Relaxed surfaces of Ba4Zn2O (I4/mmm)

Miller indices refer to the conventional cell with roughly a = 5.5 Å, c = 15.7 Å. A slab's termination, or an adsorbate's site, needn't be the most stable one. Unless it was free, the lattice is the bulk crystal's, which may come from another functional.

A (001) slab (4 Ba, 1 O and 2 Zn atoms), relaxed in RPBE with the first 3 atoms held:
7
Lattice="5.4981 0 0 0 5.4981 0 0 0 21.7395" pbc="T T F"
O 0 0 10.87
Ba 2.749 0 10.87
Ba 0 2.749 10.87
Ba 0 0 8.047
Zn 2.749 2.749 8.61
Zn 2.749 2.749 13.127
Ba 0 0 13.694

A (001) slab with N added as an adsorbate (4 Ba, 1 N, 1 O and 2 Zn atoms), relaxed in RPBE with the first 5 atoms held:
8
Lattice="5.4981 0 0 0 5.4981 0 0 0 21.7395" pbc="T T F"
Ba 0 0 6.797
Zn 2.749 2.749 7.36
O 0 0 9.62
Ba 2.749 0 9.62
Ba 0 2.749 9.62
N 3.538 1.96 11.228
Zn 2.383 3.115 12.208
Ba 5.118 0.38 12.422
